Relaxed structures from a DFT study of C on S's site in free-standing monolayer WS2 (2H) under 4% biaxial tension

They can include metastable forms and reference structures, such as a clean host or a free molecule. Learned potentials proposed many of the starting structures, and made any amorphous part.

A slab (CS71W36, charge -2, net moment 2 μB), relaxed in r2SCAN+rVV10:
108
Lattice="19.7807 0 0 -9.8903 17.1306 0 0 0 19" pbc="T T F"
S 0 1.903 7.877
S -1.645 4.765 8.05
S -8.235 16.178 8.05
S 3.3 1.899 8.054
S 6.596 1.9 8.078
S 9.893 1.902 8.086
S 13.187 1.901 8.077
S 16.481 1.897 8.051
S 1.647 4.763 8.054
S 4.945 4.758 8.074
S 8.242 4.757 8.086
S 11.541 4.756 8.086
S 14.839 4.757 8.074
S -3.294 7.615 8.078
S 0.001 7.621 8.069
S 3.296 7.616 8.078
S 6.592 7.614 8.086
S 9.892 7.614 8.088
S 13.189 7.614 8.085
S -4.944 10.469 8.085
S -1.648 10.471 8.083
S 1.649 10.47 8.084
S 4.946 10.47 8.086
S 8.241 10.471 8.086
S 11.541 10.469 8.085
S -6.59 13.325 8.078
S -3.294 13.322 8.083
S 0.002 13.324 8.085
S 3.295 13.323 8.084
S 6.592 13.324 8.077
S 9.891 13.327 8.074
S -4.938 16.176 8.069
S -1.646 16.178 8.084
S 1.648 16.177 8.084
S 4.94 16.175 8.07
S 8.235 16.178 8.051
W 0.001 0.084 9.533
W -1.575 2.814 9.533
W 1.572 2.811 9.537
W 3.294 0 9.576
W 6.59 -0.001 9.597
W 9.892 -0.001 9.604
W 13.191 0 9.598
W 16.488 0.002 9.576
W 14.846 2.849 9.584
W 4.938 2.852 9.584
W 8.24 2.851 9.603
W 11.544 2.852 9.603
W -3.286 5.703 9.583
W -0.001 5.708 9.576
W 3.29 5.704 9.584
W 6.588 5.706 9.6
W 9.891 5.708 9.605
W 13.194 5.708 9.6
W -4.94 8.563 9.602
W -1.644 8.563 9.597
W 1.646 8.562 9.598
W 4.941 8.565 9.603
W 8.241 8.566 9.605
W 11.542 8.566 9.605
W -6.593 11.425 9.602
W -3.295 11.421 9.603
W 0 11.42 9.603
W 3.297 11.421 9.604
W 6.594 11.426 9.603
W 9.892 11.427 9.6
W -8.242 14.288 9.583
W -4.945 14.28 9.597
W -1.648 14.275 9.603
W 1.65 14.276 9.604
W 4.948 14.279 9.598
W 8.243 14.287 9.584
C 0 1.903 10.513
S 3.245 1.905 11.085
S 6.58 1.901 11.115
S 9.893 1.903 11.122
S 13.204 1.902 11.116
S 16.54 1.905 11.085
S -1.623 4.71 11.085
S 1.624 4.712 11.085
S 4.93 4.749 11.108
S 14.854 4.749 11.107
S 8.237 4.756 11.12
S 11.546 4.756 11.12
S -3.287 7.6 11.114
S 0.001 7.6 11.111
S 3.288 7.602 11.115
S 6.589 7.61 11.12
S 9.892 7.614 11.123
S 13.193 7.611 11.121
S -4.944 10.469 11.121
S -1.648 10.465 11.12
S 1.648 10.464 11.12
S 4.946 10.47 11.122
S 8.243 10.475 11.12
S 11.539 10.474 11.121
S -6.6 13.339 11.114
S -3.299 13.326 11.12
S 0.001 13.324 11.123
S 3.3 13.327 11.121
S 6.601 13.338 11.116
S 9.892 13.344 11.107
S -8.271 16.224 11.085
S -4.956 16.186 11.11
S -1.652 16.18 11.12
S 1.653 16.18 11.121
S 4.959 16.186 11.11
S 8.271 16.225 11.085

A slab (CS71W36, charge -2), relaxed in HSE06:
108
Lattice="19.7116 0 0 -9.8558 17.0708 0 0 0 19" pbc="T T F"
S -0.003 1.898 7.86
S 3.273 1.905 8.087
S 6.57 1.893 8.097
S 9.856 1.891 8.104
S 13.142 1.893 8.097
S 16.436 1.901 8.084
S -1.642 4.73 8.084
S 1.645 4.728 8.087
S 4.936 4.746 8.091
S 8.216 4.738 8.104
S 11.498 4.737 8.103
S 14.778 4.745 8.091
S -3.281 7.588 8.097
S 0.001 7.579 8.096
S 3.283 7.588 8.097
S 6.569 7.59 8.104
S 9.857 7.586 8.104
S 13.145 7.589 8.103
S -4.923 10.434 8.104
S -1.64 10.431 8.106
S 1.641 10.431 8.107
S 4.924 10.434 8.104
S 8.209 10.432 8.104
S 11.503 10.432 8.104
S -6.567 13.279 8.097
S -3.285 13.28 8.107
S 0 13.277 8.107
S 3.286 13.279 8.107
S 6.568 13.278 8.097
S 9.856 13.268 8.091
S -8.226 16.129 8.087
S -4.936 16.127 8.097
S -1.645 16.121 8.107
S 1.645 16.121 8.106
S 4.935 16.126 8.096
S 8.226 16.127 8.087
W 3.271 0.008 9.603
W 6.562 0 9.618
W 13.15 0 9.617
W 16.44 0.007 9.602
W 0 0.143 9.573
W -1.526 2.778 9.568
W 1.519 2.774 9.574
W 8.212 2.838 9.619
W 11.501 2.838 9.619
W 4.933 2.858 9.605
W 14.782 2.855 9.604
W 0.001 5.674 9.602
W 3.3 5.688 9.605
W 6.571 5.69 9.615
W 9.857 5.688 9.619
W 13.143 5.689 9.615
W 16.417 5.686 9.604
W -4.921 8.536 9.619
W -1.638 8.528 9.618
W 1.64 8.528 9.618
W 4.921 8.537 9.619
W 8.213 8.536 9.62
W 11.501 8.535 9.619
W -6.565 11.385 9.619
W -3.283 11.381 9.622
W 0 11.38 9.623
W 3.284 11.381 9.622
W 6.566 11.385 9.619
W 9.856 11.381 9.615
W -4.933 14.233 9.618
W -1.643 14.226 9.623
W 1.643 14.225 9.623
W 4.933 14.232 9.618
W 8.222 14.215 9.605
W 11.49 14.215 9.605
W 0 17.069 9.622
C -0.002 1.898 10.594
S 3.232 1.916 11.107
S 6.558 1.897 11.134
S 9.857 1.894 11.137
S 13.155 1.897 11.133
S 16.48 1.913 11.107
S -1.63 4.686 11.107
S 1.633 4.686 11.107
S 4.925 4.74 11.126
S 8.212 4.738 11.133
S 11.502 4.738 11.133
S 14.79 4.738 11.125
S -3.278 7.574 11.133
S 0.001 7.563 11.13
S 3.28 7.575 11.134
S 6.567 7.587 11.133
S 9.857 7.586 11.135
S 13.146 7.586 11.133
S -4.925 10.433 11.137
S -1.641 10.426 11.136
S 1.642 10.426 11.136
S 4.926 10.433 11.137
S 8.212 10.435 11.133
S 11.501 10.435 11.133
S -6.578 13.288 11.133
S -3.29 13.281 11.136
S 0 13.277 11.14
S 3.29 13.281 11.136
S 6.578 13.288 11.134
S 9.856 13.281 11.126
S -4.949 16.135 11.13
S -1.648 16.124 11.136
S 1.649 16.124 11.136
S 4.949 16.134 11.129
S -8.256 16.158 11.107
S 8.256 16.159 11.107

A slab (CS71W36), relaxed in HSE06:
108
Lattice="19.7116 0 0 -9.8558 17.0708 0 0 0 19" pbc="T T F"
S 0 1.897 7.932
S 3.321 1.894 7.987
S 6.584 1.894 8.022
S 9.856 1.897 8.032
S 13.128 1.894 8.022
S 16.391 1.894 7.987
S 4.934 4.745 8.023
S 8.216 4.743 8.032
S 11.496 4.743 8.032
S 14.778 4.745 8.023
S -1.658 4.774 7.987
S 1.658 4.774 7.987
S -3.29 7.6 8.022
S 0 7.603 8.016
S 3.29 7.6 8.022
S 6.573 7.588 8.032
S 9.856 7.587 8.035
S 13.139 7.588 8.032
S -4.928 10.432 8.032
S -1.643 10.437 8.027
S 1.643 10.437 8.027
S 4.928 10.432 8.032
S 8.213 10.43 8.032
S 11.499 10.43 8.032
S -6.562 13.267 8.022
S -3.281 13.274 8.027
S 0 13.277 8.029
S 3.281 13.274 8.027
S 6.562 13.267 8.022
S 9.856 13.27 8.023
S -8.192 16.093 7.987
S -4.914 16.114 8.016
S -1.638 16.12 8.027
S 1.638 16.12 8.027
S 4.914 16.114 8.016
S 8.193 16.093 7.987
W 3.288 -0.002 9.516
W 6.575 -0.001 9.54
W 9.856 -0.001 9.547
W 13.137 -0.001 9.54
W 16.424 -0.002 9.516
W 4.934 2.836 9.528
W 8.214 2.844 9.548
W 11.498 2.844 9.548
W 14.778 2.836 9.528
W 1.661 2.855 9.47
W 18.051 2.855 9.47
W -3.28 5.699 9.528
W 0 5.693 9.516
W 3.281 5.699 9.528
W 6.571 5.691 9.546
W 13.141 5.691 9.546
W -4.927 8.536 9.548
W -1.644 8.539 9.54
W 1.644 8.539 9.54
W 4.928 8.536 9.548
W -6.57 11.38 9.548
W -3.284 11.381 9.547
W 0 11.381 9.546
W 3.284 11.381 9.547
W 6.57 11.38 9.548
W 9.856 11.38 9.546
W -8.203 14.225 9.528
W -4.925 14.222 9.54
W -1.642 14.225 9.546
W 1.642 14.225 9.546
W 4.925 14.222 9.54
W 8.203 14.225 9.528
W 9.856 17.05 9.47
W 9.856 5.689 9.551
W 8.213 8.536 9.551
W 11.499 8.536 9.551
C 0 1.897 10.216
S 3.256 1.895 11.027
S 16.456 1.895 11.027
S -1.627 4.717 11.027
S 1.627 4.717 11.027
S 4.919 4.736 11.05
S 14.793 4.736 11.05
S 0 7.579 11.048
S 9.856 13.288 11.05
S -8.226 16.148 11.027
S -4.934 16.126 11.048
S 4.935 16.126 11.048
S 8.227 16.148 11.027
S 6.566 1.893 11.06
S 9.856 1.895 11.066
S 13.146 1.893 11.059
S 8.211 4.741 11.067
S 11.501 4.741 11.067
S -3.28 7.584 11.059
S 3.28 7.584 11.06
S 6.569 7.585 11.067
S 9.856 7.587 11.068
S 13.143 7.585 11.067
S -4.927 10.433 11.066
S -1.641 10.431 11.063
S 1.642 10.431 11.063
S 4.927 10.433 11.066
S 8.214 10.435 11.067
S 11.498 10.435 11.067
S -6.57 13.283 11.06
S -3.286 13.279 11.063
S 0 13.277 11.064
S 3.286 13.279 11.063
S 6.57 13.283 11.06
S -1.644 16.122 11.063
S 1.644 16.122 11.063

A slab (CS71W36, charge -1, net moment 1 μB), relaxed in HSE06:
108
Lattice="19.7116 0 0 -9.8558 17.0708 0 0 0 19" pbc="T T F"
S -0.002 1.897 7.949
S 3.329 1.893 7.971
S 6.588 1.895 8.009
S 9.857 1.897 8.018
S 13.125 1.894 8.007
S 16.383 1.896 7.966
S 4.937 4.749 8.01
S 8.218 4.742 8.019
S 11.497 4.743 8.019
S 14.775 4.747 8.01
S -1.663 4.78 7.966
S 1.664 4.781 7.97
S -3.291 7.602 8.007
S -0.001 7.604 8.002
S 3.292 7.603 8.007
S 6.574 7.59 8.019
S 9.856 7.587 8.022
S 13.139 7.588 8.019
S -4.928 10.431 8.018
S -1.643 10.437 8.013
S 1.643 10.438 8.013
S 4.927 10.433 8.018
S 8.212 10.428 8.019
S 11.5 10.428 8.019
S -6.561 13.263 8.009
S -3.279 13.274 8.014
S 0 13.277 8.015
S 3.28 13.274 8.013
S 6.559 13.263 8.006
S 9.854 13.265 8.01
S -8.189 16.086 7.97
S -4.912 16.113 8.002
S -1.636 16.119 8.014
S 1.638 16.12 8.013
S 4.913 16.114 8.001
S 8.19 16.084 7.968
W 1.68 2.868 9.449
W 18.027 2.869 9.448
W 9.854 17.026 9.449
W 9.857 -0.002 9.532
W 13.136 -0.001 9.523
W 16.425 0.001 9.496
W 4.938 2.839 9.511
W 8.216 2.845 9.532
W 11.499 2.844 9.532
W 14.774 2.836 9.51
W -3.282 5.703 9.511
W -0.002 5.691 9.497
W 3.284 5.706 9.51
W 6.574 5.692 9.53
W 9.857 5.69 9.536
W 13.14 5.691 9.531
W -4.927 8.536 9.532
W -1.644 8.54 9.524
W 1.646 8.54 9.524
W 4.928 8.538 9.532
W 8.213 8.535 9.536
W 11.499 8.535 9.536
W -6.569 11.378 9.532
W -3.283 11.38 9.532
W 0 11.381 9.53
W 3.284 11.381 9.531
W 6.568 11.38 9.532
W 9.856 11.377 9.53
W -8.204 14.22 9.511
W -4.923 14.222 9.524
W -1.641 14.225 9.53
W 1.642 14.225 9.53
W 4.925 14.221 9.523
W 8.198 14.218 9.51
W -6.566 17.067 9.498
W -3.28 17.069 9.524
C -0.001 1.897 10.143
S 3.26 1.896 11.006
S 6.568 1.893 11.04
S 9.857 1.895 11.048
S 13.145 1.892 11.041
S 16.454 1.897 11.009
S -1.629 4.718 11.009
S 1.631 4.72 11.006
S 4.92 4.74 11.03
S 8.212 4.74 11.048
S 11.502 4.741 11.049
S 14.792 4.737 11.03
S -3.279 7.586 11.042
S -0.001 7.577 11.026
S 3.281 7.587 11.042
S 6.569 7.586 11.048
S 13.144 7.585 11.049
S -4.926 10.432 11.048
S -1.641 10.43 11.045
S 1.642 10.431 11.044
S 4.925 10.434 11.048
S 8.213 10.434 11.048
S 11.499 10.434 11.048
S -6.569 13.281 11.04
S -3.284 13.278 11.044
S 0 13.277 11.046
S 3.286 13.279 11.044
S 6.568 13.281 11.042
S 9.853 13.285 11.029
S -8.226 16.144 11.007
S -4.935 16.126 11.028
S -1.643 16.121 11.044
S 1.645 16.122 11.045
S 4.936 16.128 11.026
S 8.226 16.144 11.006
S 9.856 7.587 11.051

A slab (CS71W36), relaxed in rev-vdW-DF2:
108
Lattice="19.801 0 0 -9.9005 17.1482 0 0 0 19" pbc="T T F"
S 0 1.905 7.88
S 3.32 1.895 8.022
S 6.609 1.902 8.047
S 13.192 1.902 8.047
S 16.481 1.895 8.023
S -1.651 4.786 8.022
S 1.65 4.786 8.022
S 4.948 4.762 8.045
S 14.852 4.762 8.046
S -3.301 7.631 8.047
S 0 7.641 8.038
S 3.301 7.631 8.047
S -1.651 10.486 8.05
S 1.65 10.485 8.05
S -6.593 13.332 8.047
S -3.295 13.334 8.05
S 3.295 13.334 8.05
S 6.593 13.332 8.047
S 9.9 13.339 8.045
S -8.232 16.184 8.022
S -4.933 16.186 8.038
S -1.645 16.193 8.05
S 1.645 16.193 8.05
S 4.933 16.186 8.038
S 8.231 16.184 8.022
S 9.901 1.905 8.053
S 8.25 4.763 8.053
S 11.551 4.763 8.053
S 6.6 7.621 8.053
S 9.901 7.621 8.056
S 13.201 7.622 8.053
S -4.95 10.479 8.053
S 4.95 10.479 8.053
S 8.25 10.479 8.053
S 11.551 10.479 8.053
S 0 13.337 8.051
W 0 0.036 9.519
W -1.619 2.84 9.519
W 1.619 2.84 9.519
W 9.901 -0.001 9.586
W 4.947 2.847 9.566
W 14.855 2.848 9.567
W 8.25 2.857 9.585
W 11.551 2.857 9.586
W -3.289 5.718 9.567
W 0 5.728 9.561
W 3.289 5.718 9.566
W 6.596 5.713 9.583
W 9.9 5.715 9.587
W 13.205 5.714 9.583
W -4.949 8.574 9.585
W -1.65 8.579 9.58
W 1.649 8.579 9.58
W 4.949 8.574 9.585
W 8.249 8.575 9.587
W 11.551 8.575 9.587
W -6.599 11.433 9.585
W -3.299 11.433 9.586
W 0 11.434 9.585
W 3.299 11.432 9.586
W 6.599 11.433 9.585
W 9.9 11.437 9.583
W -8.243 14.298 9.567
W -4.945 14.288 9.58
W -1.649 14.289 9.585
W 1.649 14.289 9.585
W 4.945 14.288 9.58
W 8.243 14.298 9.567
W -6.59 17.142 9.561
W -3.296 17.145 9.58
W 3.296 17.145 9.58
W 6.59 17.142 9.561
C 0 1.905 10.369
S 3.264 1.899 11.081
S 6.593 1.901 11.112
S 9.901 1.905 11.119
S 13.208 1.901 11.112
S 16.537 1.899 11.081
S -1.626 4.736 11.081
S 1.626 4.736 11.081
S 4.935 4.755 11.104
S 8.246 4.762 11.118
S 11.555 4.762 11.119
S 14.866 4.755 11.104
S -3.293 7.617 11.112
S 0 7.622 11.108
S 3.293 7.617 11.112
S 6.597 7.618 11.118
S 9.9 7.621 11.12
S 13.204 7.619 11.118
S -4.95 10.48 11.119
S -1.649 10.48 11.118
S 1.649 10.48 11.118
S 4.95 10.48 11.119
S 8.251 10.484 11.118
S 11.55 10.484 11.118
S -6.601 13.346 11.112
S -3.299 13.338 11.118
S 0 13.337 11.119
S 3.299 13.338 11.118
S 6.6 13.346 11.112
S 9.9 13.355 11.104
S -8.263 16.23 11.081
S -4.95 16.195 11.108
S -1.65 16.194 11.118
S 1.65 16.194 11.118
S 4.95 16.195 11.108
S 8.262 16.23 11.081

A slab (CS71W36, charge -1, net moment 1 μB), relaxed in rev-vdW-DF2:
108
Lattice="19.801 0 0 -9.9005 17.1482 0 0 0 19" pbc="T T F"
S 0 1.905 7.863
S 3.303 1.9 8.043
S 16.498 1.9 8.044
S -1.647 4.768 8.044
S 1.647 4.769 8.043
S -8.245 16.195 8.043
S 8.244 16.195 8.044
S 6.602 1.902 8.064
S 9.901 1.903 8.071
S 13.199 1.901 8.065
S 4.948 4.762 8.061
S 8.25 4.761 8.071
S 11.551 4.761 8.071
S 14.853 4.762 8.061
S -3.298 7.625 8.064
S 0 7.63 8.057
S 3.298 7.625 8.064
S 6.598 7.622 8.071
S 9.901 7.622 8.073
S 13.203 7.622 8.071
S -4.949 10.48 8.071
S -1.649 10.482 8.069
S 1.649 10.483 8.07
S 4.948 10.481 8.071
S 8.249 10.481 8.072
S 11.552 10.481 8.071
S -6.596 13.338 8.064
S -3.297 13.337 8.069
S 0 13.337 8.071
S 3.297 13.337 8.07
S 6.596 13.338 8.065
S 9.9 13.34 8.061
S -4.943 16.191 8.057
S -1.648 16.193 8.069
S 1.648 16.193 8.07
S 4.943 16.191 8.058
W 0 0.087 9.542
W -1.575 2.814 9.542
W 1.575 2.814 9.542
W 3.3 0 9.579
W 9.901 -0.002 9.603
W 16.501 0 9.58
W 4.944 2.854 9.585
W 8.248 2.854 9.602
W 11.554 2.854 9.602
W 14.858 2.854 9.586
W -3.293 5.712 9.585
W 0 5.716 9.58
W 3.293 5.712 9.585
W 6.595 5.713 9.599
W 9.901 5.714 9.604
W 13.206 5.713 9.6
W -4.945 8.574 9.602
W -1.647 8.574 9.598
W 1.647 8.574 9.598
W 4.945 8.574 9.602
W 8.249 8.575 9.604
W 11.552 8.575 9.604
W -6.598 11.437 9.602
W -3.299 11.433 9.603
W 0 11.433 9.603
W 3.299 11.433 9.604
W 6.598 11.437 9.603
W 9.901 11.438 9.6
W -8.25 14.298 9.585
W -4.949 14.293 9.598
W -1.649 14.29 9.603
W 1.649 14.29 9.604
W 4.949 14.293 9.599
W 8.25 14.298 9.586
W -3.302 17.146 9.598
W 3.302 17.146 9.599
C 0 1.905 10.517
S 3.25 1.907 11.101
S 6.587 1.903 11.129
S 9.9 1.904 11.136
S 13.214 1.903 11.13
S 16.551 1.907 11.102
S -1.626 4.719 11.101
S 1.627 4.719 11.101
S 4.935 4.755 11.122
S 8.246 4.76 11.134
S 11.556 4.76 11.134
S 14.866 4.755 11.122
S -3.291 7.611 11.13
S 0 7.611 11.126
S 3.291 7.611 11.13
S 6.595 7.619 11.134
S 9.901 7.621 11.136
S 13.206 7.619 11.134
S -4.949 10.48 11.135
S -1.649 10.477 11.135
S 1.649 10.477 11.135
S 4.949 10.48 11.136
S 8.25 10.485 11.134
S 11.551 10.485 11.134
S -3.302 13.34 11.134
S 0 13.337 11.137
S 3.301 13.34 11.135
S -6.605 13.35 11.13
S 6.605 13.35 11.13
S 9.901 13.355 11.122
S -8.277 16.238 11.101
S -4.959 16.201 11.126
S -1.653 16.196 11.134
S 1.652 16.196 11.135
S 4.959 16.201 11.127
S 8.277 16.238 11.102

A slab (CS71W36, charge -2), relaxed in rev-vdW-DF2:
108
Lattice="19.801 0 0 -9.9005 17.1482 0 0 0 19" pbc="T T F"
S 0.001 1.907 7.844
S 3.291 1.911 8.069
S 6.6 1.899 8.08
S 9.901 1.899 8.088
S 13.201 1.899 8.08
S 16.511 1.912 8.069
S -1.651 4.751 8.069
S 1.65 4.752 8.068
S 4.953 4.765 8.076
S 8.251 4.758 8.088
S 11.55 4.758 8.088
S 14.847 4.766 8.076
S -3.295 7.624 8.08
S 0 7.615 8.079
S 3.295 7.624 8.08
S 6.596 7.624 8.088
S 9.9 7.621 8.089
S 13.205 7.624 8.088
S -4.945 10.482 8.088
S -1.647 10.479 8.09
S 1.647 10.479 8.089
S 4.945 10.482 8.088
S 8.246 10.481 8.088
S 11.555 10.481 8.088
S -6.595 13.34 8.08
S -3.299 13.34 8.09
S 0 13.337 8.091
S 3.299 13.34 8.09
S 6.596 13.34 8.08
S 9.901 13.333 8.076
S -8.262 16.201 8.07
S -4.956 16.198 8.08
S -1.651 16.193 8.09
S 1.652 16.193 8.09
S 4.957 16.199 8.08
S 8.263 16.201 8.07
W 3.288 0.007 9.602
W 6.594 -0.002 9.617
W 13.208 -0.001 9.617
W 16.515 0.007 9.602
W 0 0.139 9.575
W -1.531 2.79 9.573
W 1.534 2.791 9.571
W 8.247 2.85 9.619
W 11.554 2.849 9.619
W 4.952 2.863 9.604
W 14.848 2.865 9.604
W 0 5.702 9.601
W 3.306 5.714 9.604
W 6.597 5.714 9.615
W 9.9 5.713 9.619
W 13.204 5.714 9.615
W 16.493 5.716 9.604
W -4.941 8.576 9.619
W -1.646 8.569 9.617
W 1.645 8.569 9.617
W 4.942 8.575 9.618
W 8.248 8.575 9.619
W 11.553 8.575 9.619
W -6.594 11.439 9.619
W -3.297 11.434 9.621
W 0 11.432 9.623
W 3.297 11.433 9.621
W 6.595 11.439 9.619
W 9.901 11.435 9.615
W -4.952 14.296 9.617
W -1.65 14.29 9.623
W 1.65 14.29 9.623
W 4.953 14.296 9.617
W 8.255 14.284 9.604
W 11.546 14.284 9.605
W 0 17.145 9.621
C 0 1.907 10.603
S 3.247 1.921 11.122
S 6.587 1.903 11.149
S 13.214 1.904 11.149
S 16.554 1.923 11.122
S -1.638 4.709 11.121
S 1.637 4.709 11.122
S 4.942 4.758 11.139
S 8.247 4.759 11.148
S 11.554 4.759 11.148
S 14.858 4.759 11.14
S -3.292 7.611 11.149
S 0 7.599 11.145
S 3.292 7.61 11.149
S 6.595 7.62 11.148
S 9.9 7.621 11.15
S 13.206 7.621 11.148
S 8.249 10.484 11.148
S 11.553 10.484 11.148
S -6.605 13.349 11.149
S 6.606 13.349 11.149
S 9.901 13.346 11.14
S -8.291 16.232 11.123
S -4.969 16.206 11.145
S 4.971 16.207 11.145
S 8.293 16.232 11.123
S 9.9 1.902 11.152
S -4.947 10.481 11.152
S -1.648 10.474 11.152
S 1.648 10.474 11.152
S 4.947 10.481 11.152
S -3.303 13.341 11.152
S 0 13.337 11.156
S 3.304 13.341 11.152
S -1.655 16.196 11.152
S 1.656 16.196 11.152
